Relaxed surfaces of As2Mn3O8 (P4332)

Miller indices refer to the conventional cell with roughly a = 8.5 Å. A slab's termination, or an adsorbate's site, needn't be the most stable one. Unless it was free, the lattice is the bulk crystal's, which may come from another functional.

A (110) slab (16 As, 24 Mn and 64 O atoms, net moment 2 μB), relaxed in r2SCAN+U with the first 42 atoms held:
104
Lattice="8.5051 0 0 0 12.0343 0 0 0 26.2043" pbc="T T F"
Mn 7.435 1.502 11.312
Mn 7.647 4.673 11.462
Mn 7.246 10.384 11.455
O 1.07 1.259 11.621
O 5.301 1.763 11.618
As 4.357 3.172 11.604
O 5.353 4.581 11.594
O 1.026 10.475 11.602
As 2.019 11.888 11.607
O 1.226 4.666 11.723
O 1.25 7.413 11.705
O 5.133 7.657 11.702
O 5.158 10.401 11.726
As 2.233 6.032 11.753
As 4.148 9.039 11.755
Mn 1.259 2.874 12.95
O 7.396 0.005 13.047
Mn 5.111 0.162 12.966
O 7.479 3.021 13.04
O 3.347 3.145 12.966
O 3.028 11.913 12.97
O 7.609 5.905 13.248
O 3.236 6.028 13.157
Mn 5.53 6.186 13.236
O 3.152 9.03 13.164
O 7.279 9.16 13.248
Mn 0.858 8.898 13.255
As 8.39 0.013 14.458
O 0.869 1.395 14.497
O 5.504 1.645 14.501
As 6.486 3.027 14.453
O 5.477 4.391 14.477
O 0.896 10.685 14.486
O 1.109 4.468 14.603
As 0.115 5.879 14.61
O 1.061 7.286 14.59
O 5.333 7.778 14.594
As 6.272 9.191 14.614
O 5.269 10.595 14.609
Mn 3.394 4.387 14.76
Mn 2.975 10.674 14.767
Mn 3.208 7.527 14.905
O 7.422 3.365 7.318
O 7.439 11.712 7.319
O 2.611 3.184 7.72
O 3.763 11.865 7.689
Mn 0.748 3.116 7.828
Mn 5.613 11.948 7.829
O 0.991 1.224 8.263
O 5.384 1.799 8.264
As 8.321 6.202 8.334
As 6.558 8.865 8.336
As 6.261 3.239 8.543
O 5.306 10.253 8.543
As 0.106 11.824 8.539
O 5.117 4.489 8.611
O 1.073 4.8 8.561
O 0.998 7.39 8.575
O 5.389 7.663 8.551
O 1.239 10.564 8.603
Mn 3.196 1.505 8.774
Mn 2.964 4.554 8.917
Mn 3.39 10.491 8.907
O 7.234 3.078 9.938
O 7.486 5.975 9.891
O 7.385 9.077 9.901
O 7.642 11.971 9.937
Mn 5.391 6.313 9.994
Mn 0.968 8.755 9.996
O 3.36 3.051 10.248
O 3.008 12.005 10.241
O 3.186 5.908 10.318
O 3.19 9.144 10.322
O 7.527 3.113 15.821
O 7.381 11.989 15.819
O 7.614 6.029 15.973
O 7.26 9.058 15.991
Mn 1.117 2.828 16.104
Mn 5.152 0.38 16.198
O 3.273 9.143 16.243
O 3.02 3.062 16.314
O 3.056 5.954 16.253
O 3.045 12.002 16.349
Mn 7.468 7.538 17.308
O 0.99 1.534 17.368
Mn 7.293 4.419 17.433
Mn 7.454 10.698 17.4
O 5.186 1.808 17.58
O 0.974 4.597 17.62
As 2.061 5.88 17.646
As 4.233 9.352 17.646
O 5.31 10.646 17.601
As 2.192 0.309 17.846
O 5.183 4.344 17.789
O 1.158 7.321 17.75
O 5.161 7.956 17.865
O 0.959 10.979 17.907
As 3.998 2.949 17.956
Mn 1.267 9.178 18.329
Mn 4.998 6.105 18.364
O 7.93 8.992 18.444
O 6.846 6.166 18.462
O 3.175 5.9 18.915
O 3.071 9.449 18.872

A (100) slab (16 As, 24 Mn and 64 O atoms, net moment 2 μB), relaxed in r2SCAN+U:
104
Lattice="8.5051 0 0 0 8.5051 0 0 0 31.5256" pbc="T T F"
As 6.818 1.706 7.002
O 6.747 3.305 7.531
O 0.129 1.092 8.01
O 5.68 0.907 8.062
O 3.162 3.537 8.285
O 7.273 7.213 8.307
Mn 5.274 7.466 8.311
O 3.577 7.766 8.411
O 5.168 5.44 8.493
Mn 1.282 2.821 8.561
O 0.313 4.569 8.627
Mn 7.066 4.849 8.635
As 8.2 8.365 9.171
As 4.046 4.433 9.364
O 0.929 7.53 9.933
Mn 5.225 1.324 10.109
O 7.353 0.821 10.293
O 5.093 3.44 10.285
Mn 2.994 7.686 10.315
O 3.076 5.42 10.39
Mn 0.855 5.252 10.513
O 7.235 5.482 10.538
O 5.301 7.474 10.491
O 3.18 1.263 10.629
O 1.259 3.094 10.631
As 6.248 6.484 11.497
As 2.243 2.213 11.671
Mn 7.626 1.064 12.358
O 5.277 5.466 12.439
O 5.349 1.134 12.503
Mn 5.494 3.382 12.542
O 7.296 7.407 12.451
O 3.365 7.642 12.545
O 1.224 1.217 12.591
O 3.244 3.254 12.616
O 7.583 3.202 12.733
O 1.026 5.127 12.655
Mn 3.12 5.576 12.742
As 4.347 0.135 13.498
As 0.094 4.164 13.696
O 3.352 1.083 14.496
Mn 7.449 7.272 14.531
O 5.3 7.663 14.51
O 7.487 1.036 14.649
Mn 1.272 0.865 14.723
O 5.482 3.013 14.701
O 1.099 3.173 14.695
O 7.63 5.172 14.658
O 2.987 5.351 14.834
Mn 3.409 3.236 14.898
O 1.071 7.291 14.879
As 6.488 2.029 15.643
As 2.014 6.283 15.863
O 7.433 3.036 16.626
Mn 5.098 7.464 16.592
O 5.518 1.084 16.664
Mn 7.217 5.114 16.795
O 1.014 5.28 16.847
O 3.018 7.267 16.809
O 7.402 7.415 16.807
O 0.862 0.907 16.855
Mn 1.068 2.999 16.961
O 3.199 3.399 16.984
O 5.138 5.325 17.003
As 8.398 8.404 17.816
As 4.144 4.377 18.004
Mn 5.357 1.311 18.749
O 0.91 7.442 18.778
O 7.461 0.863 18.854
O 7.258 5.461 18.919
O 5.24 7.491 18.884
O 1.192 3.143 19.048
O 5.126 3.379 18.955
O 3.133 5.375 18.991
Mn 3 7.629 18.974
O 3.21 1.209 19.066
Mn 0.849 5.291 19.132
As 6.235 6.453 19.839
As 2.243 2.231 20.009
O 5.295 5.5 20.876
O 7.213 7.343 20.874
Mn 7.619 1.003 20.985
O 1.253 1.239 20.977
O 3.19 3.23 21.005
O 5.413 1.171 21.105
Mn 5.498 3.419 21.22
O 1.128 5.076 21.202
O 3.4 7.697 21.225
Mn 3.239 5.583 21.366
O 7.562 3.283 21.599
As 4.454 0.184 22.142
As 0.302 4.115 22.342
Mn 1.441 0.556 22.85
O 8.193 0.323 22.856
Mn 7.227 7.071 22.945
O 3.322 1.189 23.001
O 4.915 3.488 23.123
O 1.236 2.977 23.207
Mn 3.224 3.216 23.19
O 5.348 7.809 23.22
O 2.824 5.164 23.421
O 8.392 5.36 23.502
O 1.751 7.555 23.979
As 1.691 5.949 24.499

A (110) slab (16 As, 24 Mn and 64 O atoms, net moment 2 μB), relaxed in r2SCAN+U with the first 42 atoms held:
104
Lattice="8.5051 0 0 0 12.0343 0 0 0 26.3077" pbc="T T F"
Mn 7.435 1.502 11.305
Mn 7.246 10.384 11.449
Mn 7.647 4.673 11.455
O 1.07 1.259 11.614
O 5.301 1.763 11.612
As 4.357 3.172 11.598
O 5.353 4.581 11.587
O 1.026 10.475 11.595
As 2.019 11.888 11.6
O 1.226 4.666 11.717
As 2.233 6.032 11.747
O 1.25 7.413 11.699
O 5.133 7.657 11.696
As 4.148 9.039 11.748
O 5.158 10.401 11.72
Mn 1.259 2.874 12.943
O 7.396 0.005 13.041
Mn 5.111 0.162 12.959
O 7.479 3.021 13.034
O 3.347 3.145 12.96
O 3.028 11.913 12.963
O 7.609 5.905 13.241
O 3.236 6.028 13.151
Mn 5.53 6.186 13.229
Mn 0.858 8.898 13.249
O 3.152 9.03 13.157
O 7.279 9.16 13.242
As 6.486 3.027 14.446
As 8.39 0.013 14.452
O 0.869 1.395 14.49
O 5.504 1.645 14.494
O 5.477 4.391 14.47
O 0.896 10.685 14.479
O 1.109 4.468 14.597
As 0.115 5.879 14.603
O 1.061 7.286 14.583
O 5.333 7.778 14.587
As 6.272 9.191 14.607
O 5.269 10.595 14.603
Mn 3.394 4.387 14.753
Mn 2.975 10.674 14.76
Mn 3.208 7.527 14.898
O 7.889 11.712 7.008
O 7.435 3.244 7.377
O 2.681 3.216 7.725
Mn 0.821 3.085 7.825
Mn 6.168 0.165 7.919
O 1.297 1.198 8.191
As 6.422 9.029 8.221
O 5.266 10.5 8.236
As 8.316 6.215 8.324
O 5.287 1.89 8.362
As 0.349 11.805 8.365
As 6.244 3.303 8.586
O 5.139 4.59 8.598
O 1.065 4.782 8.563
O 1.009 7.376 8.581
O 5.179 7.933 8.634
O 1.377 10.489 8.551
Mn 3.297 1.536 8.902
Mn 2.974 4.608 8.907
Mn 3.424 10.287 8.895
O 7.721 0.075 9.645
O 7.343 9.253 9.776
O 7.461 6.019 9.872
Mn 5.384 6.452 9.942
O 7.204 3.116 9.984
Mn 0.906 8.76 9.985
O 3.016 11.986 10.215
O 3.338 3.092 10.257
O 3.191 5.925 10.314
O 3.115 9.043 10.425
O 7.475 3.158 15.82
O 7.393 11.94 15.813
O 7.619 6.04 15.974
O 7.284 9.055 15.976
Mn 1.126 2.787 16.145
Mn 5.215 0.293 16.188
O 3.102 5.922 16.231
O 3.286 9.131 16.271
O 3.296 3.072 16.419
O 3.057 11.985 16.364
Mn 7.493 7.549 17.276
Mn 7.376 4.425 17.429
Mn 7.565 10.7 17.437
O 0.836 1.329 17.471
O 5.504 1.751 17.525
O 1.032 4.54 17.609
As 2.138 5.807 17.641
As 4.305 9.269 17.644
O 5.373 10.563 17.594
As 2.115 0.302 17.764
O 1.232 7.242 17.78
O 5.24 7.854 17.767
As 4.233 2.777 17.896
O 5.392 4.247 18.022
O 1.149 10.909 18.138
Mn 5.098 6.042 18.417
O 8.041 8.957 18.422
Mn 1.39 9.059 18.401
O 6.96 6.152 18.452
O 3.155 0.875 18.92
O 3.267 5.787 18.896
O 3.201 9.24 18.925

A (210) slab (24 As, 36 Mn and 96 O atoms, net moment 2 μB), relaxed in r2SCAN+U:
156
Lattice="8.5051 0 0 0 19.0219 0 0 0 26.9556" pbc="T T F"
O 5.346 11.549 7.83
O 7.038 16.137 7.782
As 4.254 12.891 7.986
As 6.439 6.442 8.42
O 7.532 9.628 8.402
O 0.711 14.478 8.419
As 1.856 15.897 8.353
O 5.354 5.109 8.534
O 5.309 14.211 8.526
Mn 7.256 14.532 8.541
O 7.669 0.502 8.641
Mn 5.617 9.878 8.699
Mn 7.4 17.664 8.715
O 5.29 7.883 8.986
O 3.719 9.802 9.023
O 0.802 17.237 8.988
O 5.47 17.859 9.193
As 4.335 0.194 9.275
O 3.323 3.058 9.337
O 1.289 8.099 9.271
O 7.189 3.173 9.397
Mn 5.334 3.403 9.365
Mn 0.982 12.75 9.533
Mn 3.456 8.065 9.601
As 0.152 9.356 9.639
O 3.205 12.5 9.598
O 7.372 12.845 9.574
O 2.922 15.547 9.749
O 7.475 6.281 9.86
O 1.093 10.725 9.939
Mn 5.003 15.96 9.903
Mn 1.021 6.094 10.024
O 5.537 1.545 10.096
Mn 7.509 1.532 10.052
O 1.071 1.605 10.222
O 3.182 6.304 10.354
O 7.361 15.593 10.36
O 5.516 11.057 10.526
As 2.236 2.812 10.603
Mn 3.338 10.853 10.603
O 3.35 18.758 10.646
Mn 1.227 18.388 10.663
O 1.376 4.252 10.946
As 6.34 12.489 10.895
O 7.709 8.972 11.011
O 7.486 18.658 11.053
O 5.015 4.387 11.244
O 5.287 13.784 11.276
O 0.949 13.947 11.273
Mn 3.027 13.975 11.279
O 3.036 9.033 11.384
As 8.428 15.254 11.628
As 4.096 5.708 11.701
Mn 7.161 7.049 11.753
O 0.91 16.605 11.928
O 5.481 16.824 11.931
O 3.162 2.335 11.992
O 7.562 2.25 12.051
O 5.096 7.016 12.117
O 1.062 7.133 12.063
Mn 5.459 2.442 12.162
O 7.347 12.082 12.194
O 3.34 11.854 12.279
As 6.461 18.149 12.341
As 1.987 8.463 12.626
O 5.428 0.411 12.745
Mn 3.348 0.235 12.801
Mn 7.384 10.09 12.798
O 1.073 0.458 12.894
Mn 0.851 5.083 12.961
O 3.087 5.277 13.023
O 7.254 5.306 13.037
O 1.023 9.782 13.015
O 7.502 14.854 12.999
Mn 5.328 15.044 13.08
As 0.106 1.793 13.308
O 5.274 10.183 13.26
O 3.152 14.619 13.266
As 4.344 11.549 13.65
O 1.042 3.156 13.696
O 7.42 17.75 13.683
O 5.287 3.544 13.921
O 3.002 8.022 13.902
O 7.331 8.051 13.921
Mn 1.113 17.33 13.859
Mn 5.108 8.255 13.991
O 3.277 17.503 13.955
Mn 3.163 3.232 14.134
O 5.315 12.884 14.052
O 1.165 12.945 14.2
Mn 7.592 13.103 14.164
As 6.245 4.866 14.319
As 2.201 14.224 14.617
O 7.61 1.48 14.681
O 3.109 1.25 14.763
O 0.835 6.319 14.826
Mn 1.173 10.913 14.754
O 5.309 6.192 14.873
O 7.402 11 14.944
O 3.289 11.092 14.909
O 1.224 15.55 15.027
O 5.182 15.756 15.023
Mn 2.896 6.257 15.178
As 8.341 7.627 15.244
As 4.199 17.11 15.332
O 7.294 4.297 15.556
O 0.752 8.953 15.689
Mn 7.313 18.324 15.69
O 5.229 18.413 15.689
O 1.055 18.569 15.67
O 3.466 4.351 15.932
O 3.239 13.701 15.89
O 5.626 9.088 16
As 2.1 0.844 16.06
Mn 7.619 2.475 16.341
As 6.483 10.531 16.34
O 7.605 13.587 16.306
Mn 5.497 13.98 16.275
O 1.269 2.275 16.424
O 7.42 7.025 16.589
O 3.126 16.76 16.587
O 5.313 11.736 16.712
O 1.295 11.777 16.813
Mn 5.259 7.246 16.891
Mn 3.248 11.8 16.876
O 5.354 2.617 17.031
O 3.218 7.043 17.069
Mn 0.752 16.412 17.076
O 7.177 16.786 17.217
As 4.409 3.985 17.311
O 3.127 0.483 17.382
Mn 5.246 0.6 17.434
O 7.479 0.818 17.358
Mn 7.7 5.268 17.355
Mn 1.088 9.93 17.563
O 2.929 10.181 17.561
O 7.578 10.293 17.601
O 5.55 5.249 17.665
As 0.098 13.133 17.669
O 1.221 14.493 17.743
O 7.969 3.523 17.919
O 1.035 5.442 17.932
O 5.059 15.105 17.972
Mn 1.363 3.464 18.245
Mn 3.157 14.664 18.25
O 3.397 12.801 18.292
O 1.101 8.223 18.388
Mn 2.994 17.812 18.408
O 1.051 18.148 18.426
O 3.278 3.727 18.547
As 2.187 6.893 18.51
O 4.958 17.874 18.531
As 6.098 16.454 18.613
As 8.502 0.453 18.964
O 1.094 1.797 19.114
O 2.771 16.206 19.155

A (211) slab (24 As, 36 Mn and 96 O atoms), relaxed in r2SCAN+U with the first 66 atoms held:
156
Lattice="12.028 0 0 0 14.7363 0 0 0 25.1352" pbc="T T F"
O 6.147 3.103 10.615
As 2.85 8.542 10.749
O 9.028 3.008 10.83
As 9.027 4.735 10.836
Mn 11.739 6.771 10.839
As 9.02 8.794 10.837
O 2.874 10.238 10.779
O 9.014 10.52 10.829
O 12.021 10.472 10.762
Mn 3.296 14.139 10.839
O 0.007 3.056 10.897
O 2.89 3.291 10.882
As 2.858 4.988 10.924
O 6.131 10.428 11.046
Mn 7.384 1.615 11.61
O 7.66 5.335 11.642
O 10.409 5.337 11.612
O 4.267 5.517 11.706
O 1.445 5.555 11.735
O 1.562 12.887 11.661
O 10.776 12.903 11.721
Mn 10.524 1.624 11.875
Mn 1.668 1.86 11.948
O 4.636 12.93 11.916
O 7.376 12.905 11.9
Mn 5.871 4.298 12.319
O 2.894 7.981 12.349
O 0.015 8.209 12.436
O 9 8.189 12.422
As 12.022 9.905 12.392
O 0.113 0.424 12.482
Mn 3.15 11.448 12.474
As 0.157 13.465 12.48
Mn 9.159 11.932 12.641
O 2.992 0.431 12.726
O 6.035 0.424 12.703
O 6.119 8.208 12.651
As 6.163 9.904 12.66
As 6.015 13.465 12.747
O 8.916 0.634 12.796
Mn 11.89 4.296 12.832
Mn 7.651 6.763 13.182
O 10.64 10.436 13.219
O 1.361 10.465 13.226
Mn 4.511 7.01 13.278
O 7.459 3.053 13.406
O 10.273 3.105 13.441
O 4.754 10.465 13.419
O 1.645 3.273 13.502
O 4.385 3.279 13.532
Mn 1.339 7 13.525
O 7.576 10.48 13.465
O 0.133 12.93 14.089
As 8.864 3.634 14.224
O 6.007 5.564 14.237
Mn 5.725 1.863 14.314
As 3.006 3.886 14.312
O 8.888 5.329 14.254
O 3 5.611 14.303
Mn 9.31 9.23 14.314
O 3.014 12.836 14.304
As 3.013 14.563 14.311
As 8.872 0.079 14.399
O 6.021 12.883 14.371
O 8.904 13.119 14.357
O 0.117 5.519 14.521
As 2.779 9.436 7.2
As 8.723 10.281 7.395
O 0.237 7.47 7.54
O 8.889 8.568 7.537
O 3.02 7.649 7.687
Mn 9.16 4.16 7.796
O 5.935 7.613 7.901
O 4.213 10.163 8.039
O 4.773 2.935 8.176
O 7.547 3.092 8.176
O 1.522 10.106 8.248
Mn 1.5 6.587 8.325
O 1.36 2.844 8.406
O 10.662 3.058 8.424
Mn 7.812 7.081 8.401
Mn 11.58 9.084 8.44
O 10.26 10.718 8.359
Mn 4.574 6.631 8.559
O 7.36 10.648 8.561
As 6.008 0.106 8.774
Mn 4.587 11.86 8.775
O 6.031 5.286 8.852
As 6.082 3.585 8.967
As 0.344 14.717 8.975
Mn 3.173 2.078 9.134
Mn 9.188 1.438 9.164
As 0.101 3.533 9.233
O 0.172 5.244 9.162
Mn 5.923 9.194 9.2
O 5.972 13.08 9.201
O 8.992 5.459 9.273
O 2.995 5.554 9.297
O 0.219 12.921 9.271
O 3.052 12.66 9.516
O 8.894 12.789 9.574
O 4.585 0.55 9.74
O 7.414 0.632 9.758
O 10.919 0.57 9.83
Mn 1.532 11.532 9.806
Mn 10.484 11.949 9.828
O 1.46 7.892 10.031
O 1.76 0.514 10.052
O 4.319 8.055 10.08
O 7.634 8.156 10.135
O 10.398 8.188 10.059
Mn 7.438 11.84 10.119
O 1.621 0.5 14.944
O 8.079 7.966 15.039
Mn 1.443 11.506 15.01
O 4.434 0.385 15.094
O 10.33 0.559 15.086
O 7.477 0.728 15.092
Mn 4.547 11.464 15.239
O 1.522 7.887 15.418
O 5.085 8.215 15.36
O 10.681 8.007 15.455
O 2.906 10.653 15.507
Mn 7.784 11.791 15.492
O 9.069 10.536 15.575
O 0.229 10.332 15.658
O 9.015 3.042 15.846
O 2.873 3.161 15.849
As 6.159 5.179 15.923
Mn 9.265 6.692 15.892
O 6.317 10.578 15.927
O 6.305 3.449 15.957
Mn 11.651 13.836 16.059
O 12.017 3.288 16.244
As 0 5.047 16.154
Mn 2.973 6.527 16.271
As 0.205 8.659 16.31
As 6.379 8.773 16.263
Mn 5.719 14.232 16.404
Mn 1.535 1.817 16.454
Mn 10.557 1.979 16.546
O 1.392 12.695 16.464
O 7.558 5.86 16.61
O 4.321 12.784 16.649
O 4.769 5.627 16.725
Mn 7.491 2.097 16.758
O 10.509 5.508 16.754
O 7.317 13.326 16.878
O 12.011 0.975 17.085
O 1.294 5.56 17.054
O 9.997 13.322 17.178
O 6.15 1.037 17.292
O 2.622 0.275 17.385
O 8.964 1.104 17.503
As 2.716 13.313 17.595
As 8.697 14.009 17.996
